Relaxed crystal structures

Ba2ZnSb2 (Ibam), relaxed in r2SCANh:
{"group": "Ibam", "cell": {"a": 14.236, "b": 7.241, "c": 7.009}, "sites": [["Ba", "8j", 0.3633, 0.2041, 0], ["Zn", "4a", 0, 0, 0.25], ["Sb", "8j", 0.1099, 0.2048, 0]]}

LiBa4GaSb4 (I222), relaxed in r2SCAN+rVV10:
{"group": "I222", "cell": {"a": 14.208, "b": 7.236, "c": 7.012}, "sites": [["Ba", "8k", 0.3628, 0.201, 0.2444], ["Ga", "2a", 0, 0, 0], ["Li", "2c", 0, 0, 0.5], ["Sb", "8k", 0.1123, 0.2073, 0.2368]]}

Ba3BiP (Pnma), relaxed in r2SCAN+rVV10:
{"group": "Pbnm", "cell": {"a": 8.244, "b": 8.826, "c": 11.888}, "sites": [["Bi", "4c", 0.9759, 0.0729, 0.25], ["P", "4b", 0, 0.5, 0], ["Ba", "4c", 0.1125, 0.4527, 0.25], ["Ba", "8d", 0.6897, 0.3062, 0.0573]]}

Ba4CuAlSb4 (I222), relaxed in r2SCAN+rVV10:
{"group": "I222", "cell": {"a": 14.167, "b": 7.208, "c": 6.925}, "sites": [["Ba", "8k", 0.3626, 0.2013, 0.2406], ["Al", "2a", 0, 0, 0], ["Cu", "2c", 0, 0, 0.5], ["Sb", "8k", 0.1093, 0.2023, 0.2462]]}

LiBa4GaSb4 (P21), relaxed in r2SCAN+rVV10:
{"group": "P2_1", "cell": {"a": 9.719, "b": 8.459, "c": 9.337, "beta": 105}, "sites": [["Ba", "2a", 0.01, 0.015, 0.0603], ["Ba", "2a", 0.5206, 0.013, 0.0626], ["Ba", "2a", 0.1031, 0.3365, 0.415], ["Ba", "2a", 0.6078, 0.3341, 0.4217], ["Ga", "2a", 0.2064, 0.1512, 0.8221], ["Li", "2a", 0.7047, 0.1636, 0.8209], ["Sb", "2a", 0.2183, 0.8175, 0.8659], ["Sb", "2a", 0.719, 0.7936, 0.8801], ["Sb", "2a", 0.9305, 0.2285, 0.6785], ["Sb", "2a", 0.4095, 0.2257, 0.6747]]}

LiBa4GaSb4 (Pban), relaxed in r2SCAN+rVV10:
{"group": "Pban", "origin": 1, "cell": {"a": 14.203, "b": 7.236, "c": 7.005}, "sites": [["Ba", "8m", 0.3624, 0.2007, 0.2513], ["Ga", "2a", 0, 0, 0], ["Li", "2d", 0, 0, 0.5], ["Sb", "8m", 0.1115, 0.2082, 0.2397]]}
